Relaxed point defects in AlGeTe (P-3m1)

Each is one defect in a periodic cell, named by the atoms that it adds and removes. Nearby atoms may have rearranged, and its site needn't be the most stable one. Unless it was free, the lattice is the bulk crystal's, which may come from another functional.

One interstitial Ge atom (Al18Ge19Te18, charge -2), loosely relaxed in r2SCAN+rVV10:
55
Lattice="-12.1103 0 0 -6.0551 -10.4878 0 -6.0551 3.4959 11.9319" pbc="T T T"
Ge -14.148 -8.147 0.336
Ge -7.991 -4.706 0.343
Ge -3.968 -4.41 0.275
Ge -10.26 -8.23 0.379
Ge -12.085 -4.656 0.379
Ge -6.064 -1.163 0.364
Ge -10.071 -1.138 0.392
Ge -1.978 -1.037 0.464
Ge -5.03 -7.344 0.918
Ge -7.475 -7.646 1.348
Al -16.276 -5.172 2.606
Al -14.179 -8.236 2.788
Al -9.799 -8.242 2.82
Al -8.024 -4.972 2.772
Al -12.133 -4.758 2.828
Al -10.077 -1.27 2.847
Al -6.049 -1.241 2.828
Al -14.229 -1.245 2.935
Al -18.462 -8.418 3.323
Te -16.216 -2.632 3.939
Te -8.058 -2.495 4.011
Te -6.07 1.114 4.003
Te -14.168 -5.916 4.053
Te -10.122 -5.925 4.089
Te -12.135 -2.418 4.087
Te -10.088 1.039 4.148
Te -18.216 -5.924 4.33
Te -14.405 0.826 4.604
Te -18.119 -8.194 7.694
Te -12.059 -4.626 7.729
Te -14.109 -1.156 7.747
Te -9.951 -1.106 7.686
Te -5.971 -1.14 7.744
Te -14.035 -8.057 7.789
Te -10.081 -8.098 7.814
Te -16.088 -4.664 7.789
Te -8.055 -4.658 7.758
Al -12.007 -2.249 8.915
Al -18.14 -5.864 8.989
Al -7.992 -2.312 9.011
Al -14.095 1.189 9.017
Al -10.009 1.233 9.004
Al -10.087 -5.759 9.104
Al -14.045 -5.729 9.125
Al -16.105 -2.332 9.063
Al -6.023 1.18 9.077
Ge -11.939 -2.114 11.315
Ge -18.268 -5.848 11.431
Ge -9.998 1.38 11.448
Ge -16.125 -2.368 11.515
Ge -20.168 -2.286 11.464
Ge -18.16 1.205 11.539
Ge -14.115 1.164 11.456
Ge -22.268 -5.746 11.554
Ge -14.194 -5.733 11.575

One interstitial Ge atom (Al18Ge19Te18, charge -4), loosely relaxed in r2SCAN+rVV10:
55
Lattice="-12.1103 0 0 -6.0551 -10.4878 0 -6.0551 3.4959 11.9319" pbc="T T T"
Ge -10.107 -8.169 0.388
Ge -6.176 -7.986 0.353
Ge -12.128 -4.671 0.404
Ge -8.033 -4.67 0.38
Ge -4.064 -4.655 0.38
Ge -6.036 -1.21 0.361
Ge -2.045 -1.116 0.414
Ge -14.188 -8.198 0.477
Ge -10.084 -1.156 0.538
Ge -12.155 0.653 2.297
Al -17.056 -7.673 2.569
Al -9.968 -8.267 2.848
Al -16.17 -5.005 2.819
Al -7.964 -4.706 2.849
Al -6.033 -1.197 2.836
Al -12.076 -4.689 2.869
Al -14.094 -1.164 2.872
Al -14.391 -8.11 2.954
Al -10.285 -0.851 3.053
Te -12.059 -9.307 3.994
Te -10.026 -5.878 4.047
Te -16.151 -2.483 3.97
Te -8.102 -2.34 4.011
Te -14.036 -5.806 4.198
Te -12.143 -2.437 4.202
Te -14.102 1.088 4.246
Te -18.214 -5.888 4.28
Te -9.569 1.033 4.82
Te -10.005 -1.219 7.639
Te -14.253 -1.146 7.611
Te -18.185 -8.181 7.733
Te -16.171 -4.674 7.743
Te -14.104 -8.17 7.783
Te -10.118 -8.153 7.812
Te -8.073 -4.705 7.791
Te -12.126 -4.622 7.79
Te -6.065 -1.155 7.801
Al -12.139 -2.151 8.893
Al -14.145 -5.841 9.028
Al -16.15 -2.341 9.03
Al -14.115 1.112 9.045
Al -10.12 1.091 8.983
Al -18.156 -5.871 9.065
Al -10.122 -5.808 9.096
Al -8.075 -2.366 9.065
Al -6.069 1.174 9.118
Ge -12.092 -2.194 11.283
Ge -10.059 1.143 11.43
Ge -22.279 -5.807 11.536
Ge -18.193 -5.836 11.518
Ge -14.161 -5.787 11.456
Ge -20.206 -2.368 11.525
Ge -16.132 -2.321 11.494
Ge -14.144 1.166 11.498
Ge -18.161 1.193 11.569

One interstitial Ge atom (Al18Ge19Te18, charge +1, atomic moments summing to 0.5 μB), relaxed in r2SCAN+rVV10:
55
Lattice="-12.1103 0 0 -6.0551 -10.4878 0 -6.0551 3.4959 11.9319" pbc="T T T"
Ge -5.947 -8.274 0.385
Ge -10.174 -8.23 0.367
Ge -8.087 -4.473 0.384
Ge -2.017 -1.227 0.442
Ge -14.112 -8.134 0.474
Ge -4.016 -4.668 0.457
Ge -12.138 -4.648 0.452
Ge -10.09 -1.164 0.468
Ge -6.015 -1.173 0.474
Ge -8.062 -6.937 1.214
Al -18.212 -8.134 2.893
Al -14.153 -8.135 2.932
Al -10.119 -8.146 2.891
Al -16.15 -4.641 2.916
Al -12.143 -4.632 2.91
Al -8.095 -4.646 2.89
Al -14.144 -1.182 2.899
Al -6.079 -1.152 2.934
Al -10.09 -1.136 2.93
Te -14.165 1.154 4.147
Te -18.171 -5.79 4.16
Te -14.146 -5.797 4.189
Te -10.134 -5.801 4.154
Te -16.167 -2.313 4.182
Te -12.118 -2.303 4.174
Te -8.09 -2.303 4.195
Te -10.123 1.202 4.175
Te -6.088 1.184 4.178
Te -18.108 -8.19 7.72
Te -10.061 -8.195 7.728
Te -8.027 -4.677 7.73
Te -16.11 -4.697 7.813
Te -12.065 -4.701 7.807
Te -14.086 -1.195 7.805
Te -10.06 -1.201 7.808
Te -6.017 -1.194 7.81
Te -8.034 2.28 7.802
Al -18.165 -5.876 9.012
Al -14.091 -5.862 9.045
Al -10.011 -5.873 9.005
Al -14.084 1.185 8.99
Al -16.102 -2.359 9.052
Al -12.086 -2.37 9.057
Al -8.04 -2.368 9.054
Al -10.073 1.142 9.052
Al -6.003 1.147 9.056
Ge -14.094 1.366 11.448
Ge -22.044 -5.879 11.467
Ge -18.288 -5.901 11.475
Ge -14.114 -5.89 11.507
Ge -20.179 -2.33 11.511
Ge -16.17 -2.301 11.512
Ge -12.088 -2.325 11.524
Ge -10.091 1.144 11.51
Ge -18.137 1.169 11.514

One interstitial Ge atom (Al18Ge19Te18, charge -1, atomic moments summing to 0.5 μB), loosely relaxed in r2SCAN+rVV10:
55
Lattice="-12.1103 0 0 -6.0551 -10.4878 0 -6.0551 3.4959 11.9319" pbc="T T T"
Ge -14.072 -8.227 0.345
Ge -10.187 -8.218 0.355
Ge -12.101 -4.67 0.392
Ge -8.094 -4.604 0.377
Ge -4.004 -4.561 0.351
Ge -6.037 -1.179 0.388
Ge -2.002 -1.151 0.415
Ge -10.104 -1.149 0.413
Ge -16.797 -7.473 1.021
Ge -7.455 -7.47 0.98
Al -14.239 -8.198 2.803
Al -10.052 -8.2 2.811
Al -16.197 -4.81 2.792
Al -8.064 -4.801 2.82
Al -12.122 -4.703 2.841
Al -6.061 -1.189 2.848
Al -14.154 -1.215 2.869
Al -10.101 -1.196 2.873
Al -18.219 -8.166 3.021
Te -14.149 -5.872 4.079
Te -10.112 -5.879 4.098
Te -16.166 -2.411 4.071
Te -12.126 -2.377 4.12
Te -8.082 -2.394 4.071
Te -6.092 1.153 4.063
Te -14.214 1.063 4.219
Te -10.098 1.083 4.223
Te -18.189 -5.801 4.258
Te -18.147 -8.222 7.681
Te -12.09 -4.707 7.734
Te -14.087 -8.174 7.755
Te -10.077 -8.166 7.784
Te -16.104 -4.695 7.765
Te -8.06 -4.686 7.761
Te -14.092 -1.214 7.828
Te -10.071 -1.222 7.822
Te -6.021 -1.187 7.762
Al -18.143 -5.9 8.973
Al -14.104 1.166 9.033
Al -10.069 1.169 9.003
Al -14.098 -5.845 9.057
Al -10.078 -5.825 9.054
Al -16.137 -2.37 9.057
Al -12.086 -2.429 9.07
Al -8.023 -2.361 9.059
Al -6.035 1.143 9.052
Ge -18.177 -5.886 11.422
Ge -10.043 1.247 11.447
Ge -22.211 -5.821 11.496
Ge -14.172 -5.84 11.501
Ge -20.162 -2.351 11.513
Ge -16.144 -2.355 11.509
Ge -12.088 -2.297 11.518
Ge -18.154 1.166 11.509
Ge -14.127 1.23 11.479

One interstitial Te atom (Al18Ge18Te19, charge +2), loosely relaxed in r2SCAN+rVV10:
55
Lattice="-12.1103 0 0 -6.0551 -10.4878 0 -6.0551 3.4959 11.9319" pbc="T T T"
Ge -10.105 -8.143 0.434
Ge -6.2 -7.936 0.44
Ge -8.146 -4.659 0.41
Ge -12.085 -4.621 0.392
Ge -4.049 -4.596 0.417
Ge -1.999 -1.18 0.377
Ge -6.04 -1.141 0.436
Ge -14.025 -8.069 0.528
Te -10.968 -0.39 1.601
Al -10.111 -8.081 2.889
Al -18.183 -8.007 2.93
Al -8.143 -4.573 2.871
Al -16.172 -4.54 2.873
Al -12.037 -4.475 2.863
Al -14.007 -1.105 2.855
Al -6.056 -1.081 2.896
Al -14.109 -7.979 3.005
Al -9.995 -0.846 3.94
Te -20.185 -9.251 4.111
Te -14.079 -5.587 4.121
Te -16.104 -2.198 4.089
Te -12.118 -9.246 4.177
Te -10.115 -5.746 4.158
Te -6.107 -5.641 4.163
Te -7.938 -2.329 4.305
Te -12.165 -2.282 4.412
Te -16.159 -8.784 4.524
Te -6.07 -1.436 7.61
Te -18.178 -8.18 7.737
Te -14.175 -8.16 7.658
Te -14.124 -1.338 7.673
Te -4.024 2.158 7.742
Te -16.146 -4.761 7.773
Te -10.061 -1.212 7.79
Te -12.041 -4.824 7.936
Te -8.188 -4.835 7.976
Al -6.184 0.937 8.7
Al -14.04 0.979 8.906
Al -16.151 -2.415 9
Al -12.104 -2.387 9.007
Al -10.097 1.16 9.003
Al -18.159 -5.889 9.079
Al -14.15 -5.903 9.074
Al -8.068 -2.415 9.07
Al -10.143 -6.128 9.22
Ge -18.395 1.025 11.126
Ge -16.164 2.108 11.319
Ge -12.12 -2.176 11.447
Ge -13.938 1.08 11.359
Ge -18.153 -5.815 11.533
Ge -14.151 -5.81 11.53
Ge -20.186 -2.262 11.535
Ge -16.171 -2.34 11.46
Ge -10.094 1.208 11.477
Ge -22.201 -5.567 11.736

One interstitial Te atom (Al18Ge18Te19, charge -2), relaxed in r2SCAN+rVV10:
55
Lattice="-12.1103 0 0 -6.0551 -10.4878 0 -6.0551 3.4959 11.9319" pbc="T T T"
Ge -5.968 -1.185 0.446
Ge -14.053 -8.272 0.508
Ge -9.979 -8.16 0.525
Ge -12.034 -4.688 0.49
Ge -7.993 -4.683 0.524
Ge -3.987 -4.711 0.505
Ge -9.984 -1.13 0.504
Ge -1.923 -1.139 0.5
Te -17.192 -8.571 2.306
Al -7.27 -7.412 2.888
Al -12.1 -4.625 2.945
Al -6.026 -1.158 2.911
Al -14.277 -8.293 3.026
Al -9.914 -8.065 2.99
Al -8.028 -4.797 2.989
Al -16.229 -4.734 2.977
Al -14.095 -1.029 2.97
Al -10.057 -0.857 3.013
Te -8.073 -2.345 4.039
Te -12.028 -9.275 4.062
Te -14.134 -5.852 4.122
Te -16.094 -2.337 4.121
Te -12.063 -2.242 4.13
Te -10.15 -5.748 4.315
Te -14.249 1.094 4.524
Te -18.132 -5.604 4.562
Te -9.571 0.915 4.912
Te -20.012 -4.638 7.742
Te -16.057 2.193 7.727
Te -16.066 -4.67 7.792
Te -12.016 -4.68 7.796
Te -14.071 -1.187 7.775
Te -9.964 -1.208 7.83
Te -18.099 -1.186 7.909
Te -11.99 2.284 7.855
Te -7.948 2.296 7.851
Al -9.906 -5.917 8.854
Al -12.035 -2.309 9.029
Al -18.067 -5.853 9.113
Al -14.063 -5.847 9.054
Al -16.049 -2.359 9.125
Al -14.04 1.139 9.111
Al -9.972 1.122 9.136
Al -8 -2.388 9.176
Al -5.945 1.165 9.164
Ge -21.964 -5.938 11.256
Ge -14.083 -5.834 11.487
Ge -12.051 -2.262 11.46
Ge -18.044 -5.83 11.573
Ge -20.114 -2.404 11.643
Ge -16.048 -2.343 11.589
Ge -14.05 1.148 11.571
Ge -9.98 1.136 11.599
Ge -18.058 1.169 11.627
Ge -11.945 -4.684 11.826

One interstitial Te atom (Al18Ge18Te19, charge -4), loosely relaxed in r2SCAN+rVV10:
55
Lattice="-12.1103 0 0 -6.0551 -10.4878 0 -6.0551 3.4959 11.9319" pbc="T T T"
Ge -9.863 -1.279 0.058
Ge -8.056 -4.648 0.324
Ge -4.095 -4.626 0.344
Ge -10.123 -8.166 0.416
Ge -6.088 -1.179 0.375
Ge -14.212 -8.122 0.458
Ge -6.017 -8.137 0.546
Ge -12.115 -4.59 0.452
Ge -1.989 -1.233 0.531
Al -9.019 -0.565 2.24
Te -11.573 -0.316 2.398
Al -16.192 -4.703 2.817
Al -8.132 -4.549 2.792
Al -14.379 -8.579 2.898
Al -10.162 -8.154 2.876
Al -12.223 -4.546 2.933
Al -6.227 -1.158 2.859
Al -18.08 -8.316 3.087
Al -14.001 -1.246 3.072
Te -14.17 -6.002 3.876
Te -10.133 -5.782 4.035
Te -6.17 -5.755 4.043
Te -4.174 -2.345 4.016
Te -8.254 -2.297 4.148
Te -6.072 1.16 4.145
Te -2.181 1.204 4.218
Te -12.567 -2.712 4.719
Te -16.159 -8.718 4.869
Te -14.2 -1.255 7.634
Te -18.161 -8.064 7.677
Te -10.11 -8.149 7.739
Te -10.11 -1.16 7.721
Te -6.071 -1.185 7.739
Te -14.107 -8.141 7.791
Te -12.146 -4.73 7.765
Te -8.059 -4.619 7.753
Te -16.129 -4.697 7.88
Al -14.065 1.101 8.809
Al -10.092 -5.792 9.019
Al -12.151 -2.336 8.977
Al -6.064 1.147 9.049
Al -10.134 1.184 9.011
Al -18.217 -5.819 9.095
Al -16.179 -2.317 9.067
Al -8.098 -2.282 9.071
Al -14.1 -5.865 9.188
Ge -13.921 1.051 11.183
Ge -22.215 -5.81 11.434
Ge -12.112 -2.375 11.427
Ge -18.237 -5.805 11.546
Ge -20.182 -2.275 11.528
Ge -16.172 -2.311 11.526
Ge -18.114 1.183 11.485
Ge -10.085 1.219 11.471
Ge -14.096 -5.852 11.649

One interstitial Te atom (Al18Ge18Te19, charge +1, atomic moments summing to 0.5 μB), loosely relaxed in r2SCAN+rVV10:
55
Lattice="-12.1103 0 0 -6.0551 -10.4878 0 -6.0551 3.4959 11.9319" pbc="T T T"
Ge -10.11 -8.163 0.429
Ge -12.092 -4.622 0.412
Ge -8.151 -4.624 0.411
Ge -4.055 -4.6 0.398
Ge -1.986 -1.184 0.373
Ge -6.096 -1.144 0.419
Ge -14.061 -8.058 0.55
Ge -6.197 -7.906 0.463
Te -10.919 -0.324 1.595
Al -13.949 -1.133 2.845
Al -18.13 -8.075 2.93
Al -10.09 -8.123 2.882
Al -16.17 -4.578 2.852
Al -8.124 -4.598 2.871
Al -12.052 -4.506 2.884
Al -6.064 -1.099 2.88
Al -14.123 -8.035 3.02
Al -10.021 -0.932 3.897
Te -16.099 -2.225 4.042
Te -10.106 -5.784 4.144
Te -14.098 -5.636 4.124
Te -14.102 1.203 4.108
Te -6.09 -5.683 4.151
Te -6.048 1.215 4.18
Te -7.927 -2.356 4.314
Te -12.178 -2.341 4.46
Te -16.141 -8.872 4.564
Te -6.054 -1.417 7.622
Te -14.171 -8.149 7.685
Te -14.131 -1.313 7.685
Te -4.026 2.185 7.726
Te -18.178 -8.171 7.757
Te -16.137 -4.748 7.805
Te -10.051 -1.204 7.826
Te -12.04 -4.798 7.894
Te -8.151 -4.811 7.903
Al -6.17 0.951 8.729
Al -14.057 1 8.927
Al -16.146 -2.396 9.028
Al -12.112 -2.383 9.012
Al -10.097 1.175 9.03
Al -18.17 -5.87 9.085
Al -14.12 -5.88 9.085
Al -8.047 -2.427 9.075
Al -10.114 -6.071 9.21
Ge -18.38 1.005 11.149
Ge -16.226 2.235 11.209
Ge -12.152 -2.159 11.45
Ge -14.042 1.11 11.373
Ge -18.188 -5.807 11.541
Ge -14.132 -5.802 11.542
Ge -20.176 -2.269 11.544
Ge -16.172 -2.341 11.49
Ge -10.112 1.225 11.5
Ge -22.234 -5.403 11.615

One interstitial Te atom (Al18Ge18Te19, charge -1, atomic moments summing to 0.5 μB), loosely relaxed in r2SCAN+rVV10:
55
Lattice="-12.1103 0 0 -6.0551 -10.4878 0 -6.0551 3.4959 11.9319" pbc="T T T"
Ge -14.04 -8.26 0.535
Ge -9.962 -8.134 0.5
Ge -12.049 -4.684 0.486
Ge -8.001 -4.7 0.499
Ge -3.962 -4.692 0.506
Ge -9.971 -1.163 0.53
Ge -5.947 -1.179 0.459
Ge -1.92 -1.17 0.497
Te -17.122 -8.709 2.457
Al -7.257 -7.426 2.523
Al -12.125 -4.611 2.942
Al -6.027 -1.131 2.921
Al -14.333 -8.26 3.039
Al -10.053 -8.091 2.964
Al -16.211 -4.669 2.969
Al -8.069 -4.64 2.965
Al -14.118 -1.051 2.959
Al -10.082 -0.873 3.034
Te -12.084 -9.256 4.103
Te -8.068 -2.297 4.105
Te -14.157 -5.827 4.155
Te -10.127 -5.751 4.241
Te -16.125 -2.3 4.171
Te -12.09 -2.234 4.161
Te -14.247 1.196 4.342
Te -18.215 -5.665 4.359
Te -9.606 0.934 4.98
Te -20.006 -4.674 7.762
Te -16.038 -4.681 7.803
Te -11.992 -4.701 7.817
Te -14.037 -1.209 7.8
Te -16.029 2.206 7.757
Te -18.084 -1.198 7.886
Te -9.953 -1.23 7.855
Te -11.983 2.283 7.876
Te -7.918 2.286 7.864
Al -9.903 -5.917 8.92
Al -18.041 -5.852 9.12
Al -14.038 -5.859 9.058
Al -16.044 -2.361 9.105
Al -12.013 -2.346 9.054
Al -14.021 1.116 9.118
Al -9.953 1.116 9.125
Al -7.972 -2.407 9.165
Al -5.916 1.142 9.16
Ge -21.971 -5.942 11.344
Ge -14.088 -5.866 11.497
Ge -12.027 -2.264 11.492
Ge -18.042 -5.823 11.585
Ge -20.113 -2.407 11.63
Ge -16.07 -2.326 11.564
Ge -9.977 1.138 11.584
Ge -18.046 1.165 11.62
Ge -14.025 1.156 11.578
Ge -11.976 -4.691 11.931

One interstitial Te atom (Al18Ge18Te19, charge -3, atomic moments summing to 0.4 μB), loosely relaxed in r2SCAN+rVV10:
55
Lattice="-12.1103 0 0 -6.0551 -10.4878 0 -6.0551 3.4959 11.9319" pbc="T T T"
Ge -10.133 -8.118 0.422
Ge -8.132 -4.646 0.441
Ge -4.071 -4.644 0.401
Ge -14.195 -8.074 0.468
Ge -6.076 -8.138 0.465
Ge -12.136 -4.517 0.493
Ge -2.139 -1.217 0.499
Ge -6.057 -1.112 0.49
Al -8.621 -0.567 1.922
Te -11.236 -0.812 2.167
Al -17.958 -8.575 2.902
Al -14.255 -8.542 2.91
Al -10.07 -8.142 2.884
Al -16.18 -4.769 2.868
Al -8.05 -4.631 2.895
Al -12.174 -4.494 2.997
Al -14.006 -1.338 2.992
Al -6.002 -1.17 2.974
Te -14.112 -5.999 3.934
Te -18.214 -5.957 4.016
Te -8.129 -2.273 4.046
Te -10.105 -5.789 4.109
Te -16.169 -2.444 4.139
Te -14.144 1.091 4.098
Te -5.963 1.181 4.202
Te -16.126 -8.978 4.701
Te -12.492 -2.593 4.746
Te -14.23 -8.092 7.648
Te -6.063 -1.237 7.613
Te -12.221 -4.641 7.704
Te -8.028 -4.621 7.707
Te -10.117 -8.143 7.846
Te -10.106 -1.197 7.779
Te -18.239 -8.153 7.877
Te -16.146 -4.663 7.865
Te -14.18 -1.07 7.926
Al -6.231 1.104 8.833
Al -10.134 -5.687 8.898
Al -10.079 1.153 9.043
Al -14.123 -5.871 9.12
Al -18.203 -5.802 9.103
Al -16.218 -2.293 9.088
Al -12.135 -2.35 9.069
Al -8.049 -2.286 9.063
Al -14.183 1.25 9.244
Ge -18.516 1.106 11.231
Ge -22.242 -5.549 11.299
Ge -16.219 -2.263 11.547
Ge -12.155 -2.314 11.521
Ge -20.15 -2.245 11.53
Ge -10.156 1.186 11.493
Ge -14.155 -5.851 11.585
Ge -18.223 -5.77 11.558
Ge -16.472 2.49 11.628
Ge -14.225 1.258 11.712

Al in place of one Ge atom (Al19Ge17Te18, charge -3), loosely relaxed in r2SCAN+rVV10:
54
Lattice="-12.1103 0 0 -6.0551 -10.4878 0 -6.0551 3.4959 11.9319" pbc="T T T"
Ge -14.138 -8.23 0.416
Ge -10.071 -8.246 0.42
Ge -12.103 -4.662 0.425
Ge -8.036 -4.719 0.417
Ge -4.07 -4.724 0.434
Ge -10.087 -1.208 0.404
Ge -6.07 -1.225 0.422
Ge -2.04 -1.228 0.426
Al -6.083 -8.273 0.477
Al -10.738 -0.828 2.744
Al -13.359 -0.744 2.696
Al -14.183 -8.196 2.878
Al -10.057 -8.222 2.888
Al -16.196 -4.588 2.899
Al -12.13 -4.608 2.898
Al -8.081 -4.595 2.886
Al -6.102 -1.252 2.89
Al -18.204 -8.227 2.989
Te -16.086 -2.237 3.978
Te -8.274 -2.216 3.962
Te -10.108 -5.853 4.082
Te -14.156 -5.841 4.078
Te -6.08 1.146 4.094
Te -18.194 -5.734 4.186
Te -14.191 1.196 4.343
Te -10.074 1.238 4.306
Te -12.174 -2.484 4.404
Te -12.084 -4.76 7.803
Te -16.123 -4.733 7.772
Te -8.046 -4.726 7.787
Te -14.104 -1.262 7.809
Te -10.06 -1.254 7.795
Te -6.024 -1.266 7.769
Te -8.054 2.24 7.762
Te -12.081 2.257 7.806
Te -4.001 2.255 7.777
Al -6.032 1.084 9.029
Al -18.142 -5.883 9.075
Al -14.128 -5.918 9.069
Al -10.054 -5.904 9.092
Al -16.129 -2.411 9.094
Al -12.081 -2.406 9.108
Al -8.045 -2.397 9.093
Al -14.107 1.081 9.082
Al -10.066 1.079 9.089
Ge -22.21 -5.865 11.52
Ge -18.162 -5.87 11.534
Ge -14.131 -5.907 11.491
Ge -12.095 -2.441 11.546
Ge -14.131 1.111 11.525
Ge -10.104 1.095 11.54
Ge -18.167 1.161 11.467
Ge -20.18 -2.368 11.556
Ge -16.135 -2.383 11.558

Al in place of one Te atom (Al19Ge18Te17, charge +1), relaxed in r2SCAN+rVV10:
54
Lattice="-12.1103 0 0 -6.0551 -10.4878 0 -6.0551 3.4959 11.9319" pbc="T T T"
Ge -8.003 -4.653 0.332
Ge -10.085 -1.094 0.339
Ge -5.909 -1.021 0.329
Ge -6.065 -8.161 0.373
Ge -4.035 -4.7 0.419
Ge -12.084 -4.632 0.378
Ge -1.924 -1.114 0.419
Ge -14.176 -8.08 0.474
Ge -10.002 -8.05 0.468
Al -18.185 -8.132 2.841
Al -12.12 -4.624 2.838
Al -8.057 -4.622 2.814
Al -10.097 -1.102 2.814
Al -6.034 -1.087 2.803
Al -14.173 -8.077 2.915
Al -10.038 -8.085 2.914
Al -16.165 -4.655 2.873
Al -14.101 -1.097 2.875
Te -8.049 -2.261 4.021
Te -12.111 -9.261 4.085
Te -18.191 -5.806 4.13
Te -10.088 -5.732 4.123
Te -16.163 -2.277 4.06
Te -12.09 -2.292 4.104
Te -10.128 1.204 4.136
Te -14.133 -5.743 4.163
Te -14.107 1.212 4.197
Te -10.07 -8.219 7.723
Te -16.218 -4.792 7.747
Te -12.145 -4.803 7.739
Te -8.095 -4.697 7.691
Te -14.119 -1.335 7.668
Te -10.079 -1.314 7.653
Te -6.052 -1.226 7.735
Te -8.183 2.245 7.734
Al -14.19 -5.913 9.02
Al -10.072 -5.863 9.002
Al -16.18 -2.453 8.998
Al -12.079 -2.446 8.97
Al -8.072 -2.395 9
Al -14.356 0.86 9.029
Al -10.088 0.894 9.032
Al -6.115 1.121 8.981
Al -18.293 -5.758 9.113
Al -12.189 2.247 9.596
Ge -12.068 -2.346 11.43
Ge -18.123 1.187 11.443
Ge -22.182 -5.761 11.457
Ge -14.137 -5.803 11.471
Ge -20.159 -2.292 11.467
Ge -16.106 -2.266 11.458
Ge -9.928 1.113 11.497
Ge -14.062 1.236 11.491
Ge -18.14 -5.554 11.556

Al in place of one Te atom (Al19Ge18Te17, charge +3), relaxed in r2SCAN+rVV10:
54
Lattice="-12.1103 0 0 -6.0551 -10.4878 0 -6.0551 3.4959 11.9319" pbc="T T T"
Ge -10.149 -1.096 0.345
Ge -1.97 -1.114 0.334
Ge -6.076 -8.181 0.386
Ge -14.221 -8.115 0.41
Ge -10.021 -8.112 0.409
Ge -4.043 -4.759 0.363
Ge -12.095 -4.659 0.354
Ge -8.036 -4.736 0.368
Ge -6.07 -1.071 0.544
Al -18.194 -8.139 2.849
Al -16.184 -4.647 2.842
Al -12.128 -4.63 2.819
Al -8.081 -4.642 2.847
Al -14.159 -1.106 2.819
Al -10.119 -1.1 2.822
Al -14.182 -8.11 2.874
Al -10.093 -8.109 2.878
Al -6.095 -1.083 3.023
Te -12.141 -2.28 4.042
Te -12.146 -9.217 4.148
Te -18.189 -5.81 4.113
Te -14.153 -5.767 4.092
Te -10.117 -5.766 4.1
Te -16.16 -2.302 4.076
Te -8.134 -2.296 4.093
Te -14.149 1.198 4.131
Te -10.128 1.203 4.126
Te -14.156 -8.211 7.724
Te -10.011 -8.201 7.708
Te -16.121 -4.751 7.661
Te -12.081 -4.726 7.652
Te -8.035 -4.745 7.668
Te -14.058 -1.209 7.688
Te -10.071 -1.207 7.713
Te -6.011 -1.225 7.672
Al -8.017 -2.4 8.948
Al -14.093 -5.852 8.965
Al -10.077 -5.847 8.966
Al -18.14 -5.659 9.045
Al -16.126 -2.397 8.956
Al -12.074 -2.421 8.973
Al -6.02 1.099 8.951
Al -14.307 0.966 9.09
Al -9.847 0.956 9.135
Al -12.085 2.3 9.935
Ge -22.231 -5.783 11.418
Ge -14.125 -5.796 11.414
Ge -12.1 -2.382 11.429
Ge -20.145 -2.318 11.413
Ge -16.137 -2.309 11.423
Ge -18.154 1.152 11.414
Ge -18.178 -5.65 11.531
Ge -10.088 1.144 11.649
Ge -14.149 1.157 11.587

Al in place of one Te atom (Al19Ge18Te17, charge -1), relaxed in r2SCAN+rVV10:
54
Lattice="-12.1103 0 0 -6.0551 -10.4878 0 -6.0551 3.4959 11.9319" pbc="T T T"
Ge -6.069 -1.17 0.32
Ge -14.135 -8.158 0.435
Ge -10.089 -8.166 0.436
Ge -6.054 -8.162 0.377
Ge -12.11 -4.665 0.406
Ge -8.071 -4.671 0.442
Ge -4.051 -4.653 0.411
Ge -10.107 -1.171 0.437
Ge -2.041 -1.163 0.409
Al -18.186 -8.137 2.841
Al -6.09 -1.144 2.78
Al -14.165 -8.128 2.886
Al -10.099 -8.137 2.889
Al -8.087 -4.653 2.896
Al -16.182 -4.639 2.871
Al -12.133 -4.638 2.862
Al -14.162 -1.129 2.866
Al -10.126 -1.131 2.886
Te -14.159 -5.785 4.145
Te -16.204 -2.285 4.111
Te -12.151 -2.304 4.139
Te -8.089 -2.293 4.121
Te -6.084 1.171 4.113
Te -18.184 -5.828 4.173
Te -10.127 -5.795 4.156
Te -14.129 1.201 4.169
Te -10.137 1.206 4.166
Te -14.038 -8.184 7.724
Te -10.093 -8.18 7.747
Te -16.099 -4.647 7.743
Te -14.111 -1.232 7.739
Te -10.021 -1.243 7.74
Te -12.066 -4.69 7.836
Te -8.046 -4.655 7.766
Te -6.014 -1.192 7.846
Al -12.09 2.306 8.39
Al -10.015 1.121 8.927
Al -14.13 -5.864 9.021
Al -10.02 -5.868 9.042
Al -18.124 -5.799 9.004
Al -12.075 -2.312 9.028
Al -14.147 1.109 8.996
Al -16.083 -2.369 9.062
Al -8.058 -2.369 9.063
Al -6.021 1.177 9.054
Ge -10.072 1.152 11.431
Ge -22.185 -5.837 11.508
Ge -18.166 -5.779 11.483
Ge -14.138 -5.827 11.492
Ge -20.194 -2.33 11.524
Ge -16.129 -2.339 11.527
Ge -12.112 -2.315 11.496
Ge -14.175 1.14 11.483
Ge -18.176 1.18 11.519
